Relaxed structures from a DFT study of an O vacancy in a stack of amorphous HfO2 between TaN(001) electrodes with 4.8 more O per nm²

They can include metastable forms and reference structures, such as a clean host or a free molecule. Learned potentials proposed many of the starting structures, and made any amorphous part.

A periodic cell (Hf57N65O125Ta65), relaxed in r2SCAN:
312
Lattice="11.2093 0 0 0 11.2093 0 -0.2153 0.2225 28.7962" pbc="T T T"
Ta 10.783 0.127 0.036
Ta 3.68 1.137 0.041
N 5.837 1.343 0.053
Ta 7.888 1.896 0.087
Ta 1.092 2.746 0.092
Ta 5.523 3.619 0.077
Ta 9.745 4.271 0.137
N 5.117 5.751 0.123
Ta 7.262 6.249 0.095
Ta 1.977 9.764 0.081
N 4.151 10.166 0.112
N 8.362 10.808 0.103
N 3.296 3.243 0.154
N 0.631 4.885 0.218
N 2.345 7.634 0.245
N 6.873 8.339 0.203
N 11.04 9.207 0.181
N 9.352 6.611 0.279
N 2.897 5.421 1.53
Ta 1.616 0.546 2.043
Ta 7.678 3.95 2.05
N 6.22 10.392 2.02
N 3.709 1.265 2.133
Ta 10.281 2.377 2.075
N 0.257 7.046 2.052
N 4.594 7.983 2.084
N 8.982 8.792 2.138
N 10.584 0.137 2.337
Ta 5.907 1.342 2.319
N 8.113 1.808 2.342
N 1.203 2.765 2.348
Ta 3.24 3.464 2.302
N 5.483 3.578 2.286
N 7.095 6.092 2.293
Ta 6.842 8.329 2.349
N 2.061 9.532 2.276
Ta 4.092 10.25 2.266
Ta 8.322 10.828 2.282
N 9.853 4.501 2.444
Ta 0.904 4.994 2.353
Ta 4.885 5.75 2.37
Ta 9.273 6.651 2.412
Ta 2.458 7.324 2.356
Ta 11.142 9.188 2.386
N 1.675 0.633 4.261
Ta 3.834 0.927 4.263
N 10.163 2.244 4.259
Ta 0.324 7.123 4.32
Ta 4.569 7.786 4.316
N 7.569 4.008 4.375
Ta 7.304 6.28 4.444
Ta 8.811 8.615 4.442
Ta 6.369 10.604 4.353
N 8.593 10.828 4.403
N 3.225 3.089 4.545
Ta 5.311 3.682 4.462
Ta 2.897 5.335 4.51
Ta 1.856 9.699 4.472
N 4.151 9.994 4.536
Ta 10.728 0.152 4.56
N 5.876 1.563 4.615
Ta 8.044 1.796 4.578
Ta 1.081 2.693 4.569
N 0.682 4.918 4.56
N 9.483 6.502 4.63
N 2.441 7.571 4.59
N 6.621 8.419 4.616
N 10.903 9.187 4.637
Ta 9.752 4.357 4.71
N 5.119 5.782 4.674
Ta 1.427 0.701 6.545
N 3.58 0.941 6.494
Ta 10.177 2.362 6.638
N 5.605 3.679 6.647
Ta 7.781 3.979 6.605
N 0.35 6.969 6.607
N 4.486 7.914 6.587
N 1.997 9.761 6.63
N 6.301 10.574 6.551
Ta 8.434 10.972 6.581
Ta 0.64 4.762 6.734
N 2.817 5.331 6.726
N 7.229 6.188 6.674
N 8.828 8.838 6.691
N 1.171 2.772 6.845
Ta 3.428 3.102 6.766
Ta 9.433 6.819 6.798
Ta 2.378 7.599 6.817
Ta 4.186 10.085 6.843
N 10.548 0.142 6.905
Ta 5.692 1.487 6.862
N 7.964 1.872 6.89
Ta 6.608 8.364 6.857
Ta 11.075 9.142 6.863
N 9.782 4.591 7.024
Ta 5.013 5.765 6.958
N 1.574 0.543 8.745
N 10.273 2.294 8.727
N 8.406 10.905 8.727
Ta 3.774 0.929 8.815
N 7.567 4.085 8.829
Ta 6.329 10.362 8.818
N 3.071 3.033 8.892
Ta 5.253 3.653 8.891
N 0.707 4.985 8.853
Ta 7.174 6.208 8.894
N 9.305 6.731 8.927
Ta 0.309 7.225 8.895
Ta 4.613 7.854 8.916
Ta 2.068 9.577 8.877
N 5.972 1.492 9.034
Ta 2.885 5.214 8.962
N 2.503 7.374 8.961
Ta 8.178 2.136 9.08
N 6.893 8.326 9.059
N 10.996 9.25 9.072
N 4.176 9.973 9.097
Ta 10.442 11.184 9.155
Ta 9.815 4.403 9.269
N 5.01 5.764 9.252
Ta 1.054 2.408 9.514
Ta 8.864 8.765 9.615
O -0.044 0.955 10.707
O 6.221 10.515 10.804
O 3.982 0.743 10.947
O 5.077 3.488 10.888
O 11.101 3.558 10.874
O 7.106 5.922 10.891
O 9.425 10.302 10.868
O 2.77 5.043 10.972
O 0.647 7.181 11.01
O 2.298 9.587 10.957
O 7.927 1.909 11.146
O 9.562 5.228 11.123
O 4.671 7.887 11.068
O 1.934 2.249 11.228
Hf 5.895 1.338 11.314
O 8.504 8.101 11.394
Hf 5.192 5.921 11.523
Hf 4.309 9.934 11.621
Hf 0.775 5.312 11.891
Hf 9.266 3.213 11.956
Hf 3.453 3.148 12.333
Hf 8.531 6.334 12.521
Hf 1.367 8.559 12.477
Hf 0.776 0.976 12.565
O 0.211 10.235 12.65
Hf 9.358 9.573 12.719
O 5.341 2.465 13.029
O 7.949 4.356 12.977
O 5.617 11.183 13
O 4.342 4.917 13.109
O 6.429 6.602 13.086
O 10.424 2.06 13.236
O 1.849 4.116 13.237
O 10.356 7.901 13.156
O 1.661 6.642 13.338
O 3.265 9.253 13.3
O 2.607 1.364 13.394
O 10.543 5.369 13.425
O 7.708 8.876 14.049
O 9.204 10.923 14.207
Hf 6.042 1.28 14.462
O 8.014 2.345 14.557
Hf 2.975 5.26 14.591
O 4.221 6.993 14.664
O 8.396 6.264 14.763
Hf 11.074 6.801 14.806
Hf 6.251 7.565 14.806
O 1.18 8.686 14.778
Hf 7.333 4.325 14.925
O 0.596 0.482 14.976
Hf 9.737 1.458 15.204
O 3.285 3.218 15.153
Hf 2.493 1.189 15.386
Hf 3.223 8.56 15.359
O 4.465 0.734 15.574
O 5.141 9.223 15.684
O 1.616 6.312 15.84
O 10.041 8.453 15.796
Hf 8.324 9.755 15.801
O 7.014 11.3 15.764
O 5.993 3.099 15.913
O 10.915 2.872 16.042
O 6.263 5.905 16.067
Hf 0.364 9.898 16.177
O 2.505 10.371 16.448
O 10.463 5.762 16.628
O 7.362 8.118 16.618
O 9.827 10.935 16.632
O 8.337 4.314 16.718
O 3.688 5.18 16.75
Hf 8.539 6.461 16.867
Hf 4.209 3.251 17.005
Hf 5.454 10.742 17.06
O 2.554 2.012 17.236
O 3.484 7.705 17.27
O 8.824 1.839 17.381
Hf 10.343 3.897 17.534
O 5.346 1.598 17.845
Hf 2.056 6.258 17.855
Hf 5.202 6.413 17.867
O 0.843 8.823 17.852
O 7.179 10.229 17.956
O 0.69 0.38 18.1
Hf 7.153 2.793 18.06
O 1.173 4.335 18.257
O 9.413 7.575 18.325
O 5.652 4.298 18.395
Hf 9.917 0.491 18.596
O 7.299 6.299 18.615
Hf 2.268 10.241 18.735
O 4.413 10.602 18.808
Hf 1.617 2.298 18.999
O 10.791 2.442 19.024
Hf 7.639 8.541 19.044
O 5.601 8.081 19.098
O 3.573 3.092 19.229
O 3.679 5.925 19.166
O 8.492 3.776 19.253
O 9.371 9.873 19.338
O 0.939 6.765 19.52
Hf 10.824 8.384 19.59
Hf 4.664 1.317 19.832
O 6.754 1.663 19.782
O 2.614 0.786 19.933
O 0.74 10.003 20.121
O 2.928 8.952 20.151
O 9.144 1.167 20.362
Hf 4.494 4.506 20.395
O 10.282 5.021 20.381
Hf 8.201 5.445 20.394
O 8.495 7.429 20.701
Hf 4.826 9.065 20.794
Hf 10.002 2.938 20.932
O 7.04 9.469 20.938
O 0.986 3.185 21.136
Hf 1.067 5.403 21.078
O 6.322 4.934 21.209
Hf 7.483 0.357 21.262
O 5.29 11.272 21.343
O 4.851 2.739 21.479
O 3.053 5.014 21.664
O 10.833 8.398 21.735
O 4.781 7.394 21.821
Hf 1.668 9.467 21.886
O 8.527 4.111 22.07
O 1.858 7.229 22.135
Hf 8.577 8.565 22.421
O 3.573 9.897 22.407
O 8.922 10.588 22.415
O 10.364 1.979 22.62
O 0.787 11.193 22.596
O 7.194 1.665 22.68
Hf 6.312 3.496 22.827
O 0.136 5.317 22.805
O 9.307 6.805 23.124
Hf 3.705 6.421 23.159
Hf 4.429 0.271 23.319
Hf 1.022 2.311 23.304
Hf 0.223 7.352 23.537
O 4.811 4.728 23.846
Hf 9.422 4.818 23.797
Hf 10.368 10.986 23.768
O 2.783 1.305 23.873
O 7.343 8.335 24.04
O 6.234 10.822 23.99
O 1.395 9.019 24.055
O 9.956 8.966 24.222
O 5.267 2.124 24.312
O 2.11 3.749 24.328
O 7.574 3.381 24.542
O 4.496 7.919 24.524
O 10.762 3.504 24.639
O 2.092 6.586 24.601
O 9.052 0.945 24.794
O 7.964 5.702 24.83
O 0.48 1.089 24.963
Hf 7.114 1.305 25.032
O 3.78 10.403 25.031
O 10.595 6.209 25.094
Hf 6.021 9.293 25.309
Hf 3.925 3.432 25.375
Hf 8.789 7.5 25.404
Hf 2.797 8.389 25.512
Hf 0.957 4.87 25.671
Hf 2.262 0.381 25.776
Hf 10.073 2.211 26.293
Hf 7.421 4.459 26.386
O 7.848 9.04 26.492
O 6.302 11.184 26.512
O 3.414 1.727 26.636
O 2.854 4.728 26.553
O 5.416 3.855 26.748
O 7.845 2.223 26.782
O 9.435 4.32 26.8
O 1.917 9.839 26.791
O 0.665 3.176 26.878
O 7.261 6.482 26.949
O 10.342 0.311 26.954
O 10.001 7.993 27.04
O 1.02 6.534 27.056
O 3.517 7.23 27.052
O 5.119 9.072 27.105
Ta 2.617 5.845 28.255
Ta 8.697 8.971 28.334
Ta 6.029 10.573 28.362
N 1.412 0.911 28.502
N 9.86 2.383 28.629
N 7.389 4.305 28.616
Ta -0.031 7.307 28.572
Ta 4.373 8.084 28.695

A periodic cell (Hf57N65O125Ta65), relaxed in r2SCAN:
312
Lattice="11.2093 0 0 0 11.2093 0 -0.2153 0.2225 28.7962" pbc="T T T"
Ta 10.747 0.142 0.029
Ta 7.097 6.272 0.043
Ta 3.63 1.136 0.059
N 5.808 1.325 0.062
Ta 7.861 1.907 0.088
Ta 1.035 2.767 0.127
Ta 5.501 3.586 0.09
Ta 9.702 4.273 0.144
Ta 1.939 9.757 0.087
N 4.122 10.162 0.125
N 8.334 10.795 0.109
N 3.252 3.234 0.188
N 0.574 4.881 0.235
N 5.016 5.725 0.172
N 9.246 6.585 0.24
N 6.811 8.357 0.203
N 11.01 9.228 0.182
N 2.314 7.626 0.258
N 2.83 5.422 1.561
N 0.183 7.047 2.025
N 6.184 10.39 2.037
Ta 1.591 0.52 2.086
Ta 10.248 2.36 2.092
Ta 7.588 3.918 2.067
N 4.542 7.984 2.11
N 8.946 8.76 2.09
N 3.683 1.266 2.152
N 10.561 0.111 2.346
Ta 5.878 1.342 2.329
N 8.093 1.755 2.281
Ta 3.165 3.465 2.317
N 5.394 3.569 2.319
N 7.032 6.077 2.26
N 2.026 9.521 2.285
Ta 4.057 10.243 2.272
Ta 8.289 10.781 2.271
N 1.143 2.759 2.401
N 9.776 4.481 2.438
Ta 0.827 5.002 2.365
Ta 4.822 5.742 2.394
Ta 9.189 6.642 2.384
Ta 2.402 7.34 2.367
Ta 6.777 8.316 2.361
Ta 11.114 9.179 2.372
N 1.592 0.624 4.306
Ta 3.731 0.896 4.276
N 10.091 2.207 4.311
N 7.501 3.993 4.336
Ta 0.333 7.068 4.293
Ta 4.528 7.784 4.345
Ta 7.257 6.25 4.44
Ta 8.748 8.623 4.399
Ta 6.327 10.612 4.363
N 8.551 10.851 4.414
Ta 7.904 1.792 4.452
N 3.161 3.081 4.528
Ta 5.246 3.709 4.516
Ta 2.854 5.346 4.535
Ta 1.831 9.693 4.478
N 4.114 9.99 4.542
Ta 10.685 0.118 4.626
N 5.737 1.561 4.59
Ta 1.019 2.689 4.646
N 0.646 4.902 4.593
N 9.467 6.533 4.567
N 2.412 7.574 4.64
N 6.58 8.416 4.636
N 10.88 9.119 4.572
Ta 9.704 4.387 4.685
N 5.075 5.798 4.704
N 3.531 0.952 6.506
N 6.274 10.602 6.546
Ta 1.391 0.686 6.615
N 7.905 1.794 6.619
Ta 10.108 2.424 6.622
Ta 7.753 4.007 6.589
N 0.258 7.043 6.646
N 4.453 7.938 6.604
N 8.808 8.755 6.637
N 1.994 9.761 6.638
Ta 8.436 10.801 6.603
Ta 3.385 3.116 6.739
N 5.575 3.697 6.674
Ta 0.623 4.757 6.732
N 7.16 6.196 6.668
Ta 9.318 6.761 6.73
Ta 11.025 9.289 6.74
Ta 5.635 1.503 6.803
N 2.78 5.347 6.753
N 10.468 0.244 6.939
N 1.123 2.761 6.946
Ta 2.331 7.606 6.883
Ta 6.565 8.383 6.866
Ta 4.175 10.112 6.854
N 9.776 4.61 7.047
Ta 4.979 5.796 6.993
N 10.135 2.343 8.748
N 8.386 10.836 8.721
N 1.552 0.532 8.761
Ta 3.781 0.972 8.832
Ta 8.051 2.115 8.762
N 7.621 4.113 8.786
Ta 6.31 10.344 8.8
N 3.093 3.051 8.873
Ta 5.26 3.641 8.909
N 0.669 5.066 8.865
Ta 7.199 6.171 8.901
N 9.305 6.804 8.862
Ta 1.994 9.549 8.903
N 5.96 1.448 8.972
Ta 2.863 5.214 8.999
Ta 0.393 7.254 8.967
Ta 4.591 7.839 8.951
N 10.905 9.224 8.978
N 2.534 7.362 9.053
N 6.878 8.297 9.07
N 4.123 9.977 9.079
Ta 10.38 11.174 9.152
Ta 9.888 4.487 9.342
N 5.01 5.74 9.298
Ta 0.92 2.421 9.484
Ta 8.802 8.73 9.698
O 11.087 0.95 10.691
O 7.942 2.199 10.752
O 6.224 10.525 10.799
O 4.048 0.822 10.919
O 5.154 3.473 10.875
O 10.977 3.514 10.853
O 2.658 4.936 10.94
O 7.202 5.867 10.893
O 9.426 10.28 10.909
O 0.676 7.164 11.016
O 2.225 9.624 10.968
O 9.762 5.452 11.062
O 4.696 7.883 11.08
O 1.882 2.215 11.178
Hf 6.054 1.324 11.325
O 8.498 8.084 11.468
Hf 5.299 5.949 11.554
Hf 4.267 9.961 11.601
Hf 0.692 5.237 11.926
Hf 3.444 3.102 12.242
Hf 0.818 0.929 12.505
Hf 8.864 2.574 12.544
Hf 8.643 6.259 12.53
Hf 1.357 8.515 12.506
O 0.223 10.219 12.696
Hf 9.357 9.592 12.816
O 7.57 1.081 12.867
O 5.224 2.353 13.009
O 7.944 4.269 13.028
O 4.333 4.91 13.019
O 5.29 10.962 13.04
O 6.527 6.616 13.088
O 1.851 4.055 13.232
O 10.362 7.898 13.189
O 1.644 6.58 13.342
O 3.211 9.165 13.279
O 2.592 1.33 13.379
O 10.544 1.921 13.405
O 10.524 5.362 13.482
O 7.734 8.95 14.126
Hf 6.037 1.079 14.294
O 9.455 10.818 14.442
Hf 3.005 5.224 14.545
O 4.287 6.972 14.662
O 8.472 6.256 14.804
Hf 6.326 7.553 14.824
O 1.21 8.602 14.811
Hf -0.105 6.766 14.855
Hf 7.499 4.296 15.006
O 0.669 0.465 15.141
O 3.371 3.209 15.125
Hf 3.3 8.566 15.335
Hf 2.562 1.196 15.381
Hf 9.947 1.433 15.449
O 4.495 0.696 15.598
O 5.21 9.231 15.685
O 7.115 0.189 15.776
O 6.168 3.025 15.829
O 1.653 6.206 15.846
O 10.056 8.362 15.872
Hf 8.364 9.781 15.923
O 6.341 5.896 16.096
O -0.114 2.88 16.217
Hf 0.395 9.848 16.156
O 2.546 10.324 16.457
O 10.542 5.751 16.728
O 7.398 8.099 16.662
O 3.768 5.143 16.759
Hf 4.354 3.227 16.935
O 8.419 4.335 16.852
Hf 8.624 6.486 16.905
O 9.905 10.844 16.851
Hf 5.522 10.772 17.057
O 2.684 2.029 17.229
O 3.528 7.674 17.249
O 8.991 1.831 17.452
Hf 10.399 3.911 17.674
O 5.45 1.596 17.838
Hf 2.141 6.214 17.841
Hf 5.277 6.405 17.857
O 0.869 8.886 17.883
O 7.252 10.208 17.93
O 0.827 0.485 18.125
Hf 7.259 2.76 18.076
O 1.266 4.337 18.39
O 5.761 4.266 18.366
O 9.457 7.601 18.394
O 7.355 6.302 18.651
Hf 2.321 10.291 18.714
Hf 10.087 0.437 18.758
O 4.469 10.619 18.796
Hf 1.715 2.304 18.969
O 10.889 2.438 19.144
O 5.636 8.09 19.109
Hf 7.673 8.538 19.087
O 3.673 3.087 19.222
O 3.767 5.918 19.166
O 8.544 3.717 19.337
O 1.017 6.787 19.503
O 9.38 9.858 19.478
Hf 10.908 8.401 19.578
Hf 4.726 1.327 19.829
O 6.814 1.648 19.797
O 2.693 0.807 19.965
O 0.73 10.119 20.101
O 2.932 9 20.154
O 10.339 5.021 20.321
O 9.192 1.187 20.425
Hf 4.55 4.501 20.385
Hf 8.238 5.439 20.404
O 8.481 7.406 20.76
Hf 4.853 9.078 20.791
Hf 10.044 2.953 20.994
O 7.059 9.486 20.956
Hf 1.118 5.409 21.054
O 6.369 4.928 21.225
Hf 7.505 0.379 21.287
O 1.016 3.207 21.262
O 5.329 11.289 21.354
O 4.894 2.737 21.499
O 3.111 5.014 21.654
O 10.914 8.424 21.718
O 4.817 7.418 21.827
Hf 1.701 9.536 21.872
O 8.607 4.172 22.117
O 1.925 7.218 22.117
Hf 8.643 8.618 22.387
O 3.611 9.925 22.402
O 8.952 10.633 22.416
O 0.884 11.252 22.615
O 7.233 1.699 22.712
O 10.401 1.935 22.675
Hf 6.33 3.518 22.843
O 0.147 5.364 22.769
Hf 3.737 6.431 23.148
O 9.376 6.892 23.177
Hf 4.458 0.296 23.318
Hf 1.086 2.365 23.296
Hf 0.325 7.371 23.507
Hf 10.396 11.129 23.727
O 2.84 1.383 23.906
O 4.835 4.736 23.866
Hf 9.448 4.904 23.855
O 7.429 8.427 24.013
O 1.503 9.023 24.022
O 6.249 10.846 24.006
O 10.068 9.07 24.203
O 5.301 2.147 24.335
O 2.134 3.804 24.336
O 4.562 7.942 24.529
O 7.583 3.491 24.553
O 10.774 3.562 24.647
O 2.161 6.609 24.613
O 9.063 1.015 24.809
O 0.506 1.136 24.981
Hf 7.123 1.34 25.049
O 8.097 5.843 25
O 3.786 10.432 25.016
O 10.701 6.269 25.091
Hf 8.964 7.663 25.329
Hf 6.067 9.285 25.305
Hf 3.933 3.425 25.379
Hf 2.864 8.425 25.51
Hf 0.991 4.897 25.692
Hf 2.27 0.39 25.764
Hf 10.071 2.263 26.302
Hf 7.384 4.512 26.41
O 7.843 8.965 26.523
O 6.346 11.181 26.512
O 2.876 4.726 26.588
O 3.391 1.724 26.671
O 7.827 2.256 26.788
O 5.401 3.811 26.769
O 9.413 4.345 26.832
O 1.92 9.858 26.794
O 0.652 3.206 26.904
O 10.325 0.351 26.957
O 6.803 6.416 26.97
O 1.036 6.508 27.091
O 3.519 7.246 27.077
O 10.034 8.008 27.06
O 5.077 9.121 27.083
Ta 2.623 5.841 28.281
Ta 8.698 8.923 28.376
Ta 6.001 10.59 28.35
N 1.366 0.924 28.564
N 9.825 2.397 28.646
N 7.356 4.329 28.635
Ta -0.037 7.281 28.603
Ta 4.357 8.119 28.696

A periodic cell (Hf57N65O125Ta65, net moment 1 μB), relaxed in r2SCAN:
312
Lattice="11.2093 0 0 0 11.2093 0 -0.2153 0.2225 28.7962" pbc="T T T"
Ta 10.762 0.133 0.03
Ta 3.634 1.135 0.049
N 5.82 1.325 0.061
Ta 7.868 1.904 0.088
Ta 1.056 2.76 0.126
Ta 5.51 3.591 0.088
Ta 7.142 6.273 0.067
Ta 1.96 9.757 0.084
N 4.133 10.164 0.118
N 8.355 10.792 0.11
N 3.268 3.237 0.178
Ta 9.715 4.279 0.154
N 0.594 4.884 0.246
N 5.046 5.728 0.166
N 6.829 8.353 0.205
N 11.033 9.217 0.192
N 9.281 6.586 0.256
N 2.325 7.625 0.26
N 2.852 5.418 1.557
N 6.202 10.388 2.027
Ta 1.609 0.54 2.062
N 3.702 1.266 2.144
Ta 10.259 2.372 2.097
Ta 7.621 3.918 2.072
N 0.212 7.045 2.052
N 4.562 7.98 2.105
N 8.961 8.761 2.098
N 10.572 0.125 2.332
Ta 5.892 1.345 2.322
N 8.111 1.749 2.263
Ta 3.187 3.462 2.315
N 5.421 3.567 2.311
N 7.055 6.069 2.275
N 2.039 9.527 2.266
Ta 4.073 10.243 2.272
Ta 8.306 10.774 2.273
N 1.161 2.763 2.396
Ta 0.856 4.993 2.373
Ta 4.842 5.738 2.39
Ta 9.22 6.647 2.397
Ta 2.425 7.327 2.372
Ta 6.796 8.306 2.362
Ta 11.121 9.186 2.397
N 9.806 4.494 2.454
N 1.621 0.646 4.271
Ta 3.743 0.892 4.265
N 10.083 2.196 4.315
N 7.523 3.991 4.347
Ta 0.299 7.115 4.321
Ta 4.534 7.786 4.334
Ta 7.886 1.775 4.414
Ta 7.258 6.27 4.435
Ta 8.779 8.648 4.411
Ta 6.33 10.603 4.355
N 8.567 10.866 4.415
N 3.177 3.078 4.525
Ta 5.265 3.714 4.506
Ta 2.859 5.338 4.529
Ta 1.832 9.696 4.453
N 4.115 9.985 4.54
Ta 10.73 0.13 4.587
N 5.736 1.556 4.587
Ta 1.021 2.716 4.629
N 0.654 4.937 4.606
N 9.454 6.529 4.608
N 2.404 7.567 4.621
N 6.597 8.418 4.642
Ta 9.727 4.378 4.697
N 5.081 5.801 4.708
N 10.886 9.163 4.664
N 3.548 0.953 6.502
N 6.245 10.606 6.537
Ta 1.417 0.679 6.587
N 7.919 1.773 6.571
Ta 10.12 2.418 6.615
Ta 7.765 3.99 6.607
N 4.471 7.942 6.607
N 2.011 9.764 6.608
Ta 8.379 10.768 6.591
Ta 3.397 3.118 6.736
N 5.585 3.714 6.665
N 2.797 5.357 6.747
N 7.165 6.196 6.671
N 0.295 7.005 6.689
N 8.829 8.761 6.662
Ta 5.641 1.523 6.795
Ta 0.659 4.752 6.757
Ta 9.312 6.778 6.775
Ta 2.379 7.627 6.848
N 10.466 0.192 6.866
N 1.139 2.746 6.924
Ta 6.569 8.379 6.869
Ta 11.089 9.216 6.895
Ta 4.17 10.109 6.874
N 9.796 4.614 7.046
Ta 4.973 5.789 6.998
N 1.559 0.573 8.739
Ta 8.044 2.099 8.71
N 10.123 2.308 8.732
N 8.388 10.831 8.709
Ta 3.785 0.992 8.831
N 7.612 4.114 8.808
Ta 6.311 10.361 8.796
N 3.118 3.051 8.882
Ta 5.288 3.655 8.902
Ta 7.213 6.182 8.909
N 9.308 6.78 8.911
Ta 4.576 7.842 8.948
Ta 1.942 9.594 8.893
N 5.958 1.46 8.969
N 0.69 4.919 8.971
Ta 2.89 5.179 8.991
Ta 0.315 7.236 8.978
N 2.47 7.367 8.99
N 6.874 8.311 9.072
N 10.877 9.188 9.119
N 4.099 9.987 9.094
Ta 10.4 11.151 9.063
Ta 9.826 4.477 9.311
N 5.021 5.755 9.3
Ta 0.855 2.443 9.486
Ta 8.791 8.765 9.738
O 11.115 0.882 10.651
O 7.976 2.092 10.718
O 6.215 10.573 10.791
O 4.04 0.873 10.933
O 5.209 3.474 10.887
O 7.173 5.879 10.914
O 10.784 3.387 10.953
O 2.745 4.969 10.969
O 0.659 7.136 11.027
O 2.209 9.633 10.969
O 9.317 10.3 10.964
O 9.707 5.401 11.06
O 4.682 7.889 11.095
O 1.818 2.273 11.179
Hf 6.067 1.369 11.354
O 8.471 8.074 11.494
Hf 5.265 5.934 11.553
Hf 4.257 9.975 11.569
Hf 0.714 5.221 11.896
Hf 3.43 3.1 12.2
Hf 9.023 2.764 12.28
Hf 0.774 0.921 12.477
Hf 8.639 6.267 12.534
Hf 1.351 8.513 12.495
O 0.2 10.202 12.707
Hf 9.346 9.572 12.824
O 7.598 1.452 13.019
O 5.126 2.327 13.029
O 5.356 10.954 13.015
O 7.985 4.26 13.069
O 4.355 4.881 13.054
O 6.529 6.543 13.14
O 1.855 4.052 13.219
O 10.349 7.863 13.181
O 1.637 6.566 13.324
O 3.205 9.193 13.273
O 2.532 1.315 13.372
O 10.47 1.888 13.39
O 10.542 5.326 13.449
O 7.7 8.955 14.12
Hf 6.003 1.073 14.285
O 9.397 10.824 14.429
Hf 2.999 5.216 14.537
O 4.267 6.991 14.643
O 8.527 6.266 14.808
Hf 11.089 6.739 14.832
Hf 6.293 7.588 14.81
O 1.195 8.588 14.802
Hf 7.4 4.404 15.005
O 0.631 0.453 15.167
O 3.321 3.203 15.15
Hf 3.281 8.581 15.324
Hf 2.531 1.209 15.378
Hf 9.959 1.386 15.429
O 4.464 0.719 15.608
O 5.186 9.26 15.672
O 7.1 0.207 15.774
O 6.172 3.021 15.813
O 1.641 6.197 15.834
O 10.037 8.361 15.864
Hf 8.337 9.781 15.925
O 6.319 5.895 16.055
O 11.082 2.879 16.168
Hf 0.382 9.815 16.169
O 2.523 10.321 16.457
O 7.366 8.086 16.635
O 3.768 5.141 16.747
O 10.547 5.754 16.737
O 8.399 4.351 16.817
O 9.894 10.843 16.836
Hf 4.33 3.214 16.941
Hf 8.64 6.505 16.904
Hf 5.508 10.788 17.057
O 2.667 2.009 17.249
O 3.525 7.667 17.233
O 8.986 1.841 17.422
Hf 10.39 3.896 17.637
O 5.443 1.603 17.835
Hf 2.123 6.206 17.829
Hf 5.257 6.414 17.851
O 0.864 8.876 17.89
O 7.245 10.196 17.909
Hf 7.25 2.773 18.06
O 0.806 0.481 18.153
O 5.756 4.271 18.349
O 1.259 4.329 18.361
O 9.45 7.63 18.38
O 7.354 6.312 18.636
Hf 10.062 0.45 18.747
Hf 2.315 10.293 18.723
O 4.464 10.624 18.792
Hf 1.703 2.306 18.993
O 10.872 2.451 19.126
O 5.627 8.089 19.106
Hf 7.662 8.54 19.095
O 3.668 3.094 19.217
O 3.761 5.921 19.155
O 8.539 3.731 19.312
O 1.007 6.783 19.498
O 9.374 9.872 19.474
Hf 10.897 8.402 19.595
Hf 4.724 1.333 19.834
O 6.817 1.639 19.78
O 2.693 0.807 19.975
O 0.737 10.097 20.112
O 2.937 8.998 20.152
O 10.333 5.028 20.333
O 9.191 1.195 20.423
Hf 4.548 4.508 20.387
Hf 8.238 5.44 20.399
O 8.492 7.41 20.75
Hf 4.849 9.076 20.799
Hf 10.047 2.958 20.99
O 7.054 9.482 20.953
Hf 1.117 5.415 21.058
O 1.021 3.203 21.238
O 6.369 4.934 21.217
Hf 7.506 0.379 21.285
O 5.327 11.292 21.356
O 4.9 2.744 21.486
O 3.108 5.015 21.65
O 10.907 8.417 21.725
O 4.816 7.41 21.823
Hf 1.704 9.526 21.882
O 8.599 4.166 22.109
O 1.92 7.218 22.118
Hf 8.639 8.61 22.397
O 3.614 9.917 22.405
O 8.951 10.626 22.414
O 0.873 11.24 22.614
O 7.235 1.7 22.702
O 10.405 1.942 22.668
Hf 6.337 3.52 22.843
O 0.15 5.355 22.773
Hf 3.741 6.429 23.156
O 9.373 6.881 23.171
Hf 4.459 0.291 23.326
Hf 1.084 2.359 23.302
Hf 0.318 7.366 23.515
Hf 10.393 11.114 23.733
Hf 9.451 4.891 23.85
O 2.834 1.37 23.902
O 4.838 4.738 23.858
O 7.421 8.414 24.015
O 1.495 9.019 24.026
O 6.254 10.845 24.006
O 10.056 9.056 24.206
O 5.301 2.145 24.325
O 2.136 3.799 24.334
O 4.56 7.936 24.526
O 7.585 3.48 24.552
O 10.778 3.552 24.648
O 2.157 6.605 24.611
O 9.064 1.011 24.804
O 0.508 1.128 24.98
O 8.087 5.825 24.976
O 3.79 10.428 25.021
Hf 7.125 1.338 25.052
O 10.692 6.259 25.092
Hf 8.947 7.643 25.339
Hf 6.071 9.291 25.314
Hf 3.936 3.426 25.382
Hf 2.865 8.416 25.514
Hf 0.991 4.891 25.696
Hf 2.27 0.386 25.773
Hf 10.075 2.257 26.309
Hf 7.397 4.511 26.414
O 7.852 8.979 26.516
O 6.348 11.18 26.515
O 2.88 4.727 26.58
O 3.403 1.728 26.658
O 7.839 2.253 26.788
O 5.411 3.818 26.764
O 9.423 4.343 26.832
O 1.925 9.846 26.791
O 0.659 3.203 26.902
O 10.322 0.344 26.956
O 6.882 6.428 26.981
O 1.034 6.51 27.091
O 3.524 7.24 27.074
O 10.035 8.008 27.058
O 5.091 9.109 27.09
Ta 2.627 5.841 28.28
Ta 8.706 8.934 28.373
Ta 6.01 10.582 28.361
N 1.375 0.914 28.53
N 7.366 4.321 28.639
Ta -0.033 7.285 28.603
N 9.84 2.392 28.654
Ta 4.365 8.107 28.701
